Relaxed structures from a DFT study of the reaction B-O-H* + Hf(NMe2)4 → B-O-Hf(NMe2)3* + HNMe2 (next cycle's ligand exchange; following O-H* + BCl3 → O-BCl2* + HCl and then O-BCl2* + H2O → O-BCl(OH)* + HCl and then O-BCl(OH)* + H2O → O-B(OH)2* + HCl; the grafted B is bonded to one O of the surface) on α-cristobalite SiO2(101) with 4.9 single silanols per nm²

They can include metastable forms and reference structures, such as a clean host or a free molecule. Learned potentials proposed many of the starting structures, and made any amorphous part.

A slab (BH17O66Si32), relaxed in r2SCAN+rVV10 with the first 40 atoms held:
116
Lattice="12.8567 0 0 -2.0524 12.6918 0 0 0 30" pbc="T T F"
H 7.08 2.814 6
H 3.353 5.987 6
H -0.375 9.16 6
H 8.755 12.333 6
H 1.73 0.184 6.474
H 10.859 3.357 6.474
H 7.132 6.53 6.474
H 3.405 9.703 6.474
O 5.86 1.102 7.332
O 2.133 4.275 7.332
O 11.262 7.448 7.332
O 7.535 10.621 7.332
Si 6.589 2.542 7.355
Si 2.862 5.715 7.355
Si -0.866 8.888 7.355
Si 8.264 12.061 7.355
Si 2.254 0.294 7.843
O 9.266 0.518 7.774
Si 11.383 3.467 7.843
O 5.539 3.691 7.774
Si 7.656 6.64 7.843
O 1.812 6.864 7.774
Si 3.929 9.813 7.843
O 10.942 10.037 7.774
O 0 2.816 7.898
O 9.129 5.989 7.898
O 5.402 9.162 7.898
O 1.675 12.335 7.898
Si 5.232 0.017 8.345
O 2.383 1.84 8.29
Si 1.505 3.19 8.345
O 11.512 5.013 8.29
Si 10.634 6.363 8.345
O 7.785 8.186 8.29
Si 6.907 9.536 8.345
O 4.058 11.358 8.29
O 7.806 2.577 8.414
O 4.078 5.75 8.414
O 0.351 8.923 8.414
O 9.48 12.096 8.414
Si 9.111 1.723 8.846
Si 1.647 8.066 8.85
Si 10.773 11.237 8.848
O 10.409 2.681 8.861
Si 5.377 4.892 8.856
O 6.679 5.847 8.863
O 2.953 9.016 8.868
O -0.772 12.183 8.867
O 1.546 3.833 9.82
O 10.686 7.014 9.817
O 6.914 10.153 9.838
O 5.265 0.606 9.855
O 8.959 1.15 10.343
O 1.414 7.504 10.348
O 10.504 10.661 10.331
O 5.189 4.323 10.358
O 0.189 2.072 11.211
O 9.223 5.321 11.176
Si 4.642 0.324 11.319
Si 0.915 3.519 11.266
Si 10.019 6.728 11.25
O 5.511 8.485 11.301
Si 6.299 9.903 11.308
O 1.803 11.592 11.265
O -0.149 4.678 11.628
O 8.998 7.919 11.608
O 3.62 1.517 11.695
O 5.306 11.112 11.695
Si 11.049 10.804 11.844
Si 9.466 1.381 11.863
Si 5.688 4.498 11.891
Si 1.919 7.624 11.877
O -0.34 10.13 11.911
O 3.402 7.019 12.022
O 10.93 0.752 12.111
O 7.175 3.903 12.089
O 9.59 2.948 12.237
Si 8.716 4.298 12.331
O 5.781 6.058 12.31
Si 1.157 10.541 12.308
O -1.632 12.35 12.273
Si 12.489 1.066 12.364
O 2.09 3.557 12.372
O 11.178 6.703 12.377
Si 4.921 7.423 12.377
O 2.023 9.173 12.366
O 7.481 9.901 12.408
O 5.778 0.293 12.472
O 8.394 0.648 12.804
Si 3.39 2.689 12.796
O 4.677 3.671 12.842
Si -0.379 5.818 12.754
O 0.905 6.803 12.831
Si 8.783 9.022 12.776
O 10.06 10.016 12.846
Si 5.143 12.265 12.832
O -0.127 1.768 13.815
O 8.917 5.019 13.783
O 1.165 11.232 13.778
O 4.925 8.083 13.865
H 0.782 1.737 14.151
O 2.991 2.074 14.239
H 9.806 4.952 14.159
O -0.735 5.12 14.18
H 8.688 7.344 14.246
O 8.486 8.285 14.19
H -0.393 4.231 14.329
H 5.778 8.287 14.265
O 5.169 11.694 14.335
H 3.491 1.346 14.647
H 2.881 9.514 14.584
H 4.522 11.033 14.626
B 2.07 11.318 14.784
O 2.942 10.312 15.124
O 2.118 12.497 15.48
H 2.815 12.52 16.142

A slab (BC8H41HfN4O66Si32), relaxed in r2SCAN+rVV10 with the first 40 atoms held:
153
Lattice="12.8567 0 0 -2.0524 12.6918 0 0 0 30" pbc="T T F"
H 7.08 2.814 6
H 3.353 5.987 6
H -0.375 9.16 6
H 8.755 12.333 6
H 1.73 0.184 6.474
H 10.859 3.357 6.474
H 7.132 6.53 6.474
H 3.405 9.703 6.474
O 5.86 1.102 7.332
O 2.133 4.275 7.332
O 11.262 7.448 7.332
O 7.535 10.621 7.332
Si 6.589 2.542 7.355
Si 2.862 5.715 7.355
Si -0.866 8.888 7.355
Si 8.264 12.061 7.355
Si 2.254 0.294 7.843
O 9.266 0.518 7.774
Si 11.383 3.467 7.843
O 5.539 3.691 7.774
Si 7.656 6.64 7.843
O 1.812 6.864 7.774
Si 3.929 9.813 7.843
O 10.942 10.037 7.774
O 0 2.816 7.898
O 9.129 5.989 7.898
O 5.402 9.162 7.898
O 1.675 12.335 7.898
Si 5.232 0.017 8.345
O 2.383 1.84 8.29
Si 1.505 3.19 8.345
O 11.512 5.013 8.29
Si 10.634 6.363 8.345
O 7.785 8.186 8.29
Si 6.907 9.536 8.345
O 4.058 11.358 8.29
O 7.806 2.577 8.414
O 4.078 5.75 8.414
O 0.351 8.923 8.414
O 9.48 12.096 8.414
Si 9.109 1.721 8.848
Si 1.648 8.062 8.849
Si 10.776 11.237 8.849
O 10.408 2.679 8.863
Si 5.378 4.893 8.856
O 6.68 5.848 8.863
O 2.952 9.018 8.864
O -0.776 12.19 8.864
O 5.263 0.644 9.834
O 1.524 3.828 9.829
O 10.662 7.017 9.818
O 6.924 10.167 9.832
O 8.947 1.148 10.349
O 1.446 7.443 10.325
O 10.532 10.656 10.333
O 5.199 4.33 10.362
O 9.195 5.363 11.219
O 1.693 11.728 11.243
Si 4.585 0.414 11.279
O 0.109 2.168 11.276
Si 0.879 3.592 11.285
Si 9.987 6.774 11.256
O 5.472 8.537 11.286
Si 6.27 9.946 11.286
O 3.611 1.657 11.612
O -0.14 4.798 11.633
O 8.968 7.979 11.597
O 5.275 11.172 11.623
Si 1.933 7.7 11.847
Si 11.063 10.842 11.85
Si 9.44 1.387 11.873
Si 5.681 4.544 11.897
O -0.334 10.182 11.997
O 10.898 0.76 12.149
O 7.154 3.933 12.138
O 3.398 7.07 12.093
O 2.07 9.279 12.127
O 9.553 2.956 12.231
O -1.643 12.405 12.23
O 5.793 6.111 12.275
Si 1.191 10.621 12.322
O 5.739 0.396 12.421
Si 12.456 1.1 12.392
O 2.045 3.622 12.407
Si 8.701 4.32 12.363
O 11.143 6.783 12.387
Si 4.928 7.469 12.383
O 7.433 9.963 12.412
O 8.368 0.635 12.82
Si 3.369 2.764 12.769
Si -0.38 5.946 12.753
O 0.883 6.951 12.827
Si 8.753 9.09 12.757
O 10.026 10.084 12.838
Si 5.062 12.314 12.751
O 4.639 3.763 12.858
O 8.935 5.004 13.825
O 1.376 11.247 13.783
O -0.161 1.724 13.875
O 5.038 8.129 13.869
H 0.753 1.711 14.191
O 3.012 2.05 14.187
H 9.838 4.958 14.167
O -0.735 5.274 14.195
O 8.43 8.368 14.178
O 4.844 11.646 14.226
H 8.747 7.466 14.303
H 5.913 8.181 14.273
H 3.502 1.265 14.458
H -0.225 4.51 14.477
H 3.405 9.474 14.469
H 5.612 11.313 14.699
H -0.819 9.46 14.752
O 2.567 9.421 14.947
B 1.774 10.685 15.04
H 0.458 8.32 15.233
H 2.769 7.136 15.367
H 3.409 11.816 15.41
C -0.162 9.147 15.575
H -0.746 11.771 15.613
O 2.573 11.627 15.868
N 0.678 10.258 16.037
H 1.706 6.062 16.293
C 2.624 6.67 16.34
H -0.796 8.793 16.392
H 6.457 9.204 16.446
H 3.458 5.973 16.515
C -0.171 11.374 16.461
H 6.058 11.586 16.723
H 0.44 12.172 16.88
H 5.295 8.035 17.117
Hf 2.692 9.692 17.231
H -0.879 11.04 17.221
C 5.742 9.018 17.269
N 4.719 10.043 17.325
N 2.538 7.662 17.395
C 5.314 11.346 17.506
H 4.559 12.136 17.499
H 6.34 8.983 18.192
H 5.859 11.417 18.461
H 1.4 6.409 18.672
C 2.33 6.998 18.672
H 0.13 9.405 18.696
H 3.151 6.298 18.89
N 1.995 10.313 19.046
H 2.28 7.721 19.485
C 0.642 10.001 19.457
H 0.043 10.906 19.638
H 3.721 11.258 19.773
C 2.693 11.053 20.074
H 2.202 12.014 20.291
H 0.633 9.416 20.39
H 2.728 10.489 21.019

A slab (BC8H41HfN4O66Si32), relaxed in r2SCAN+rVV10 with the first 40 atoms held:
153
Lattice="12.8567 0 0 -2.0524 12.6918 0 0 0 30" pbc="T T F"
H 7.08 2.814 6
H 3.353 5.987 6
H -0.375 9.16 6
H 8.755 12.333 6
H 1.73 0.184 6.474
H 10.859 3.357 6.474
H 7.132 6.53 6.474
H 3.405 9.703 6.474
O 5.86 1.102 7.332
O 2.133 4.275 7.332
O 11.262 7.448 7.332
O 7.535 10.621 7.332
Si 6.589 2.542 7.355
Si 2.862 5.715 7.355
Si -0.866 8.888 7.355
Si 8.264 12.061 7.355
Si 2.254 0.294 7.843
O 9.266 0.518 7.774
Si 11.383 3.467 7.843
O 5.539 3.691 7.774
Si 7.656 6.64 7.843
O 1.812 6.864 7.774
Si 3.929 9.813 7.843
O 10.942 10.037 7.774
O 0 2.816 7.898
O 9.129 5.989 7.898
O 5.402 9.162 7.898
O 1.675 12.335 7.898
Si 5.232 0.017 8.345
O 2.383 1.84 8.29
Si 1.505 3.19 8.345
O 11.512 5.013 8.29
Si 10.634 6.363 8.345
O 7.785 8.186 8.29
Si 6.907 9.536 8.345
O 4.058 11.358 8.29
O 7.806 2.577 8.414
O 4.078 5.75 8.414
O 0.351 8.923 8.414
O 9.48 12.096 8.414
Si 10.773 11.237 8.846
Si 9.109 1.721 8.85
O 10.408 2.679 8.862
Si 5.377 4.891 8.856
O 6.679 5.847 8.864
Si 1.648 8.066 8.851
O 2.956 9.015 8.867
O -0.774 12.185 8.867
O 5.271 0.656 9.828
O 1.543 3.823 9.827
O 10.681 7.008 9.821
O 6.91 10.151 9.84
O 8.954 1.146 10.35
O 10.506 10.657 10.328
O 5.189 4.316 10.355
O 1.428 7.502 10.351
O 0.16 2.088 11.229
O 9.24 5.306 11.194
O 1.838 11.584 11.15
Si 4.631 0.333 11.274
Si 0.913 3.521 11.276
Si 10.022 6.721 11.258
O 5.549 8.464 11.326
Si 6.313 9.895 11.317
O -0.129 4.7 11.643
O 8.997 7.908 11.621
O 3.582 1.497 11.671
O 5.295 11.083 11.711
Si 11.082 10.803 11.829
Si 9.455 1.357 11.876
Si 5.685 4.476 11.89
Si 1.933 7.653 11.879
O -0.299 10.155 11.878
O 3.41 7.035 12.046
O 10.922 0.732 12.125
O 7.176 3.89 12.089
O 9.578 2.922 12.26
Si 8.715 4.282 12.342
O 5.771 6.03 12.323
O 2.044 9.201 12.347
Si 1.206 10.59 12.267
O -1.629 12.352 12.262
O 5.785 0.344 12.407
Si 12.48 1.059 12.37
O 2.082 3.537 12.391
O 11.185 6.714 12.383
Si 4.937 7.41 12.397
O 7.511 9.922 12.402
O 8.393 0.603 12.82
Si 3.383 2.657 12.789
O 4.677 3.631 12.831
Si -0.362 5.846 12.761
O 0.914 6.84 12.841
Si 8.808 9.032 12.773
O 10.104 10.003 12.841
Si 5.103 12.261 12.812
O 1.268 11.374 13.655
O -0.13 1.734 13.834
O 8.913 5 13.797
O 4.975 8.054 13.893
H 0.787 1.719 14.146
O 3.006 2.031 14.237
H 9.806 4.944 14.164
O -0.715 5.16 14.197
O 8.508 8.316 14.2
H 8.7 7.373 14.26
H 5.841 8.266 14.261
O 4.99 11.717 14.326
H -0.343 4.289 14.37
H 4.351 11.008 14.544
H 3.511 1.297 14.628
H 2.759 9.389 14.778
H -0.469 9.489 14.862
B 1.738 11.23 14.975
H -0.932 11.904 15.131
O 2.876 10.266 15.16
H 3.214 12.626 15.198
O 2.322 12.477 15.554
H 0.87 8.756 15.785
C 0.094 9.523 15.805
N 0.676 10.851 16.033
C -0.406 11.845 16.092
H 2.049 0.135 16.339
H 7.348 0.724 16.444
H 4.162 8.581 16.466
H -0.597 9.272 16.614
H 2.98 7.316 16.839
H 6.306 11.201 16.896
H -1.131 11.568 16.859
H 5.809 1.14 17.232
C 6.739 0.576 17.349
C 3.607 8.109 17.277
Hf 2.581 11.012 17.46
N 4.423 11.864 17.596
C 5.665 11.139 17.788
H 4.341 7.61 17.927
N 2.824 9.074 18.024
H 5.47 10.088 18.002
H 7.289 1.028 18.188
H 6.238 11.55 18.632
H -0.106 10.61 18.718
H 1.521 7.636 18.873
N 1.569 11.856 19.001
C 2.205 8.443 19.174
H -0.499 12.248 19.27
C 0.231 11.43 19.358
H 5.1 0.509 19.636
H 3.437 1.099 19.841
H 2.961 7.995 19.834
H 1.642 9.169 19.76
C 4.084 0.21 19.892
H 0.191 11.071 20.398
H 2.032 12.562 20.937

A slab (BC8H41HfN4O66Si32), relaxed in r2SCAN+rVV10 with the first 40 atoms held:
153
Lattice="12.8567 0 0 -2.0524 12.6918 0 0 0 30" pbc="T T F"
H 7.08 2.814 6
H 3.353 5.987 6
H -0.375 9.16 6
H 8.755 12.333 6
H 1.73 0.184 6.474
H 10.859 3.357 6.474
H 7.132 6.53 6.474
H 3.405 9.703 6.474
O 5.86 1.102 7.332
O 2.133 4.275 7.332
O 11.262 7.448 7.332
O 7.535 10.621 7.332
Si 6.589 2.542 7.355
Si 2.862 5.715 7.355
Si -0.866 8.888 7.355
Si 8.264 12.061 7.355
Si 2.254 0.294 7.843
O 9.266 0.518 7.774
Si 11.383 3.467 7.843
O 5.539 3.691 7.774
Si 7.656 6.64 7.843
O 1.812 6.864 7.774
Si 3.929 9.813 7.843
O 10.942 10.037 7.774
O 0 2.816 7.898
O 9.129 5.989 7.898
O 5.402 9.162 7.898
O 1.675 12.335 7.898
Si 5.232 0.017 8.345
O 2.383 1.84 8.29
Si 1.505 3.19 8.345
O 11.512 5.013 8.29
Si 10.634 6.363 8.345
O 7.785 8.186 8.29
Si 6.907 9.536 8.345
O 4.058 11.358 8.29
O 7.806 2.577 8.414
O 4.078 5.75 8.414
O 0.351 8.923 8.414
O 9.48 12.096 8.414
Si 9.11 1.722 8.847
Si 10.773 11.236 8.847
O 10.408 2.679 8.864
Si 5.377 4.891 8.855
O 6.679 5.848 8.863
Si 1.649 8.065 8.855
O 2.954 9.019 8.864
O -0.775 12.186 8.867
O 5.254 0.65 9.831
O 1.538 3.826 9.827
O 10.672 7.015 9.818
O 6.917 10.164 9.834
O 8.956 1.144 10.348
O 10.5 10.656 10.328
O 5.197 4.309 10.352
O 1.457 7.49 10.353
O 0.157 2.116 11.25
O 9.219 5.334 11.203
O 1.781 11.639 11.218
Si 4.595 0.372 11.277
Si 0.907 3.552 11.283
Si 10.007 6.747 11.256
O 5.512 8.505 11.305
Si 6.293 9.921 11.298
O -0.135 4.736 11.639
O 8.982 7.941 11.611
O 3.584 1.571 11.655
O 5.291 11.134 11.666
Si 11.073 10.807 11.831
Si 9.471 1.375 11.866
Si 5.691 4.502 11.884
Si 1.945 7.681 11.887
O -0.32 10.141 11.892
O 10.929 0.745 12.132
O 7.174 3.9 12.107
O 3.418 7.061 12.098
O 9.58 2.94 12.238
O -1.625 12.361 12.245
Si 8.714 4.298 12.348
O 5.798 6.066 12.27
O 2.058 9.239 12.295
Si 1.176 10.595 12.311
O 5.771 0.391 12.397
Si 12.49 1.068 12.377
O 2.071 3.581 12.404
O 11.167 6.744 12.382
Si 4.954 7.437 12.399
O 7.477 9.956 12.402
O 8.407 0.616 12.821
Si 3.382 2.711 12.795
O 4.67 3.694 12.842
Si -0.369 5.888 12.755
O 0.904 6.879 12.835
Si 8.777 9.062 12.761
O 10.071 10.032 12.843
Si 5.09 12.313 12.75
O 1.186 11.321 13.725
O 8.93 4.991 13.809
O -0.125 1.717 13.852
O 5.095 8.069 13.89
H 0.794 1.712 14.162
O 3.032 2.059 14.233
H 9.835 4.952 14.152
O -0.737 5.209 14.191
H 5.992 8.172 14.231
O 8.426 8.349 14.182
H 8.734 7.445 14.31
O 4.814 11.725 14.25
H -0.291 4.388 14.421
H 3.564 1.329 14.613
H 3.399 10.189 14.872
H 5.542 11.554 14.855
H 3.243 12.571 14.996
B 1.661 11.295 15.054
H -0.744 9.868 15.186
O 2.599 10.198 15.414
H -0.976 12.294 15.375
O 2.37 12.58 15.422
H 0.577 9.046 16.049
C -0.116 9.885 16.087
H 6.127 10.119 16.139
N 0.621 11.153 16.182
C -0.334 12.262 16.266
H 2.242 0.52 16.364
H 4.664 9.153 16.429
H 4.765 1.704 16.904
C 5.355 9.86 16.891
H -0.766 9.767 16.956
H -0.977 12.135 17.14
H 6.374 12.283 17.302
N 4.67 11.021 17.413
Hf 2.626 11.292 17.461
H 5.9 9.324 17.684
C 4.562 1.698 17.974
C 5.621 11.929 18.028
H 3.636 2.268 18.144
H 7.164 0.11 18.437
N 4.453 0.347 18.492
H 5.37 2.251 18.478
N 2.051 9.903 18.826
H 6.177 11.442 18.843
H 3.836 8.815 18.992
H 0.141 10.773 18.971
H 0.152 9.007 19.142
H 2.365 7.837 19.155
C 2.819 8.812 19.386
C 0.709 9.928 19.37
C 4.19 0.395 19.921
H 3.25 0.922 20.141
H 2.076 12.083 20.341
H 4.99 0.934 20.451
H 2.881 8.888 20.482
H 0.724 10.034 20.466

A slab (BH17O66Si32), relaxed in r2SCAN+rVV10 with the first 40 atoms held:
116
Lattice="12.8567 0 0 -2.0524 12.6918 0 0 0 30" pbc="T T F"
H 7.08 2.814 6
H 3.353 5.987 6
H -0.375 9.16 6
H 8.755 12.333 6
H 1.73 0.184 6.474
H 10.859 3.357 6.474
H 7.132 6.53 6.474
H 3.405 9.703 6.474
O 5.86 1.102 7.332
O 2.133 4.275 7.332
O 11.262 7.448 7.332
O 7.535 10.621 7.332
Si 6.589 2.542 7.355
Si 2.862 5.715 7.355
Si -0.866 8.888 7.355
Si 8.264 12.061 7.355
Si 2.254 0.294 7.843
O 9.266 0.518 7.774
Si 11.383 3.467 7.843
O 5.539 3.691 7.774
Si 7.656 6.64 7.843
O 1.812 6.864 7.774
Si 3.929 9.813 7.843
O 10.942 10.037 7.774
O 0 2.816 7.898
O 9.129 5.989 7.898
O 5.402 9.162 7.898
O 1.675 12.335 7.898
Si 5.232 0.017 8.345
O 2.383 1.84 8.29
Si 1.505 3.19 8.345
O 11.512 5.013 8.29
Si 10.634 6.363 8.345
O 7.785 8.186 8.29
Si 6.907 9.536 8.345
O 4.058 11.358 8.29
O 7.806 2.577 8.414
O 4.078 5.75 8.414
O 0.351 8.923 8.414
O 9.48 12.096 8.414
Si 9.11 1.723 8.846
Si 1.642 8.063 8.845
Si 10.777 11.238 8.847
O 10.409 2.679 8.862
Si 5.377 4.895 8.861
O 6.681 5.847 8.862
O 2.952 9.012 8.869
O -0.772 12.188 8.865
O 1.554 3.835 9.82
O 10.668 7.015 9.817
O 6.942 10.127 9.849
O 5.266 0.608 9.854
O 8.951 1.149 10.345
O 1.359 7.479 10.323
O 10.541 10.662 10.333
O 5.193 4.359 10.376
O 0.172 2.09 11.199
O 9.227 5.326 11.203
Si 4.64 0.329 11.315
Si 0.913 3.528 11.263
Si 10.015 6.739 11.26
O 5.499 8.469 11.3
Si 6.314 9.868 11.311
O 1.816 11.594 11.278
O -0.148 4.69 11.623
O 8.997 7.932 11.629
O 3.623 1.524 11.687
O 5.328 11.102 11.656
Si 1.905 7.601 11.835
Si 11.08 10.828 11.847
Si 9.465 1.376 11.863
Si 5.675 4.529 11.918
O 3.381 6.964 11.903
O -0.315 10.15 11.964
O 10.932 0.754 12.107
O 7.161 3.932 12.114
O 9.561 2.939 12.248
O 2.058 9.151 12.289
Si 1.205 10.522 12.327
O -1.607 12.38 12.257
Si 12.491 1.081 12.353
O 2.077 3.544 12.382
Si 8.707 4.305 12.355
O 5.751 6.079 12.385
O 11.186 6.719 12.373
Si 4.857 7.426 12.37
O 7.464 9.869 12.45
O 5.797 0.317 12.455
O 8.412 0.606 12.81
Si 3.387 2.687 12.796
O 4.664 3.678 12.85
Si -0.379 5.828 12.752
O 0.911 6.803 12.829
Si 8.816 9.038 12.803
O 10.052 10.079 12.835
Si 5.135 12.251 12.778
O -0.135 1.78 13.808
O 8.903 5.005 13.813
O 4.841 8.104 13.847
O 1.281 11.187 13.799
H 0.771 1.743 14.149
H 4.068 8.631 14.089
O 3.01 2.046 14.236
H 9.809 5.035 14.151
O -0.744 5.123 14.173
H -0.418 4.227 14.313
H 8.476 7.413 14.292
O 8.709 8.346 14.257
O 4.996 11.588 14.262
H 5.67 10.929 14.461
H 3.534 1.317 14.61
B 2.141 11.232 14.848
O 2.728 10.071 15.279
O 2.299 12.471 15.427
H 3.343 10.189 16.006
H 3.036 12.549 16.037

A slab (BC6H34HfN3O66Si32), relaxed in r2SCAN+rVV10 with the first 40 atoms held:
143
Lattice="12.8567 0 0 -2.0524 12.6918 0 0 0 30" pbc="T T F"
H 7.08 2.814 6
H 3.353 5.987 6
H -0.375 9.16 6
H 8.755 12.333 6
H 1.73 0.184 6.474
H 10.859 3.357 6.474
H 7.132 6.53 6.474
H 3.405 9.703 6.474
O 5.86 1.102 7.332
O 2.133 4.275 7.332
O 11.262 7.448 7.332
O 7.535 10.621 7.332
Si 6.589 2.542 7.355
Si 2.862 5.715 7.355
Si -0.866 8.888 7.355
Si 8.264 12.061 7.355
Si 2.254 0.294 7.843
O 9.266 0.518 7.774
Si 11.383 3.467 7.843
O 5.539 3.691 7.774
Si 7.656 6.64 7.843
O 1.812 6.864 7.774
Si 3.929 9.813 7.843
O 10.942 10.037 7.774
O 0 2.816 7.898
O 9.129 5.989 7.898
O 5.402 9.162 7.898
O 1.675 12.335 7.898
Si 5.232 0.017 8.345
O 2.383 1.84 8.29
Si 1.505 3.19 8.345
O 11.512 5.013 8.29
Si 10.634 6.363 8.345
O 7.785 8.186 8.29
Si 6.907 9.536 8.345
O 4.058 11.358 8.29
O 7.806 2.577 8.414
O 4.078 5.75 8.414
O 0.351 8.923 8.414
O 9.48 12.096 8.414
Si 9.11 1.722 8.847
Si 10.774 11.237 8.847
O 10.408 2.68 8.862
Si 5.378 4.891 8.856
O 6.679 5.849 8.863
Si 1.647 8.065 8.851
O 2.954 9.016 8.867
O -0.773 12.185 8.868
O 5.245 0.641 9.831
O 1.557 3.828 9.825
O 10.686 7.014 9.816
O 6.902 10.148 9.844
O 8.962 1.148 10.347
O 1.421 7.501 10.349
O 10.511 10.658 10.33
O 5.204 4.317 10.357
O 0.192 2.088 11.225
O 9.218 5.325 11.18
Si 10.017 6.731 11.248
Si 4.644 0.372 11.303
Si 0.929 3.529 11.276
O 5.513 8.505 11.35
Si 6.298 9.924 11.326
O 1.854 11.616 11.298
O -0.134 4.697 11.626
O 8.998 7.926 11.602
O 3.594 1.541 11.674
O 5.316 11.136 11.723
Si 11.081 10.807 11.834
Si 9.481 1.379 11.864
Si 5.69 4.498 11.893
Si 1.928 7.639 11.877
O -0.304 10.15 11.891
O 3.404 7.014 12.029
O 10.947 0.755 12.114
O 7.177 3.904 12.119
O 9.596 2.948 12.234
Si 8.721 4.298 12.337
O 5.788 6.061 12.301
O 2.05 9.187 12.347
Si 1.19 10.559 12.329
O -1.615 12.354 12.262
O 5.838 0.439 12.381
Si 12.507 1.067 12.366
O 2.082 3.559 12.405
O 11.174 6.708 12.378
Si 4.919 7.419 12.398
O 7.5 9.925 12.414
Si -0.372 5.838 12.748
O 8.44 0.633 12.832
Si 3.39 2.684 12.812
O 4.671 3.68 12.84
O 0.905 6.828 12.834
Si 8.803 9.036 12.763
O 10.089 10.017 12.841
Si 5.118 12.311 12.833
O -0.11 1.74 13.833
O 8.949 5.013 13.791
O 1.166 11.218 13.799
O 4.926 8.028 13.909
H 9.86 4.979 14.119
H 0.804 1.716 14.155
O 3.041 2.04 14.25
O -0.738 5.136 14.175
H 8.712 7.358 14.231
O 8.512 8.302 14.185
H -0.359 4.266 14.339
H 5.782 8.253 14.286
O 4.938 11.774 14.312
H 6.464 1.992 14.398
H 3.557 1.295 14.645
H 2.922 9.585 14.796
B 2.045 11.403 14.833
H 6.759 10.354 15.011
C 6.617 2.52 15.343
H 7.549 3.094 15.253
H 5.791 3.238 15.443
O 2.78 10.345 15.373
O 2.298 12.602 15.386
H 6.911 12.552 15.777
C 7.137 10.565 16.009
H 8.23 10.568 15.985
Hf 4.241 12.333 16.135
N 6.655 1.598 16.468
N 6.597 11.861 16.457
H 6.816 9.78 16.694
C 6.772 2.308 17.723
H 7.697 2.903 17.762
C 7.147 12.24 17.767
H 8.242 12.203 17.768
H 5.935 3.007 17.869
H 5.038 9.709 17.949
H 8.872 0.554 18.019
N 3.944 11.493 17.961
H 4.614 0.384 18.166
H 3.384 9.544 18.543
C 4.26 10.209 18.53
H 6.767 11.553 18.522
H 6.783 1.612 18.563
H 1.951 11.504 18.691
C 2.848 12.14 18.66
H 4.618 10.294 19.567
H 3.119 12.392 19.697

A slab (BC6H34HfN3O66Si32), relaxed in r2SCAN+rVV10 with the first 40 atoms held:
143
Lattice="12.8567 0 0 -2.0524 12.6918 0 0 0 30" pbc="T T F"
H 7.08 2.814 6
H 3.353 5.987 6
H -0.375 9.16 6
H 8.755 12.333 6
H 1.73 0.184 6.474
H 10.859 3.357 6.474
H 7.132 6.53 6.474
H 3.405 9.703 6.474
O 5.86 1.102 7.332
O 2.133 4.275 7.332
O 11.262 7.448 7.332
O 7.535 10.621 7.332
Si 6.589 2.542 7.355
Si 2.862 5.715 7.355
Si -0.866 8.888 7.355
Si 8.264 12.061 7.355
Si 2.254 0.294 7.843
O 9.266 0.518 7.774
Si 11.383 3.467 7.843
O 5.539 3.691 7.774
Si 7.656 6.64 7.843
O 1.812 6.864 7.774
Si 3.929 9.813 7.843
O 10.942 10.037 7.774
O 0 2.816 7.898
O 9.129 5.989 7.898
O 5.402 9.162 7.898
O 1.675 12.335 7.898
Si 5.232 0.017 8.345
O 2.383 1.84 8.29
Si 1.505 3.19 8.345
O 11.512 5.013 8.29
Si 10.634 6.363 8.345
O 7.785 8.186 8.29
Si 6.907 9.536 8.345
O 4.058 11.358 8.29
O 7.806 2.577 8.414
O 4.078 5.75 8.414
O 0.351 8.923 8.414
O 9.48 12.096 8.414
Si 9.111 1.723 8.845
Si 10.774 11.237 8.85
O 10.409 2.682 8.861
Si 5.377 4.894 8.856
O 6.679 5.849 8.863
Si 1.645 8.062 8.851
O 2.953 9.014 8.868
O -0.773 12.185 8.866
O 1.555 3.834 9.82
O 10.683 7.021 9.812
O 6.912 10.141 9.843
O 5.259 0.613 9.851
O 8.959 1.156 10.344
O 1.413 7.468 10.336
O 10.51 10.672 10.338
O 5.192 4.345 10.367
O 0.173 2.096 11.21
O 9.179 5.363 11.172
Si 9.996 6.758 11.239
Si 4.63 0.352 11.317
Si 0.91 3.537 11.261
O 5.464 8.537 11.347
Si 6.285 9.941 11.314
O 1.783 11.629 11.286
O -0.154 4.705 11.601
O 8.991 7.966 11.582
O 3.619 1.561 11.674
O 5.32 11.181 11.661
Si 9.462 1.415 11.861
Si 5.674 4.527 11.905
Si 1.893 7.636 11.87
O -0.344 10.157 11.942
Si 11.051 10.828 11.854
O 10.921 0.784 12.125
O 7.158 3.938 12.125
O 3.372 7.018 12.05
O 9.585 2.988 12.209
Si 8.704 4.332 12.333
O 5.761 6.093 12.328
O 2.02 9.19 12.281
Si 1.164 10.556 12.331
O -1.643 12.377 12.277
Si 12.482 1.093 12.368
O 2.07 3.57 12.385
O 11.147 6.716 12.374
Si 4.882 7.446 12.386
O 7.462 9.925 12.42
O 5.775 0.343 12.461
Si -0.404 5.834 12.733
O 8.386 0.704 12.814
Si 3.38 2.707 12.798
O 0.869 6.828 12.829
Si 8.774 9.052 12.765
Si 5.139 12.316 12.815
O 4.654 3.708 12.853
O 10.044 10.05 12.851
O -0.129 1.801 13.817
O 8.933 5.044 13.787
O 1.192 11.214 13.806
O 4.912 8.088 13.905
H 9.836 4.986 14.133
O -0.774 5.105 14.144
H 0.777 1.758 14.156
O 3.002 2.068 14.236
H 8.705 7.345 14.2
O 8.488 8.285 14.168
H -0.434 4.211 14.277
H 5.774 8.23 14.338
O 5.156 11.705 14.302
H 2.583 5.381 14.409
H 4.426 11.102 14.546
H 3.499 1.326 14.625
H 4.248 5.826 14.803
B 2.147 11.272 14.789
O 3.026 10.276 15.028
C 3.253 5.684 15.227
O 2.159 12.472 15.479
H 0.747 6.296 15.806
H 3.315 4.839 15.928
N 2.777 6.88 15.896
Hf 3.747 8.656 16.06
H 2.855 12.5 16.141
H 7.413 7.24 16.318
H 7.393 9.744 16.347
H 5.876 6.378 16.533
C 1.499 6.619 16.536
N 5.71 8.475 16.563
H 5.879 10.572 16.717
C 6.448 7.257 16.841
C 6.461 9.668 16.921
H 1.121 7.51 17.038
H 1.195 9.979 17.027
H 1.589 5.825 17.292
N 3.031 9.329 17.841
H 6.66 7.155 17.915
H 6.721 9.672 17.99
C 1.715 9.914 17.987
H 1.764 10.93 18.408
H 1.078 9.32 18.66
H 4.676 8.769 19.016
C 3.687 9.216 19.128
H 3.807 10.198 19.609
H 3.108 8.587 19.819
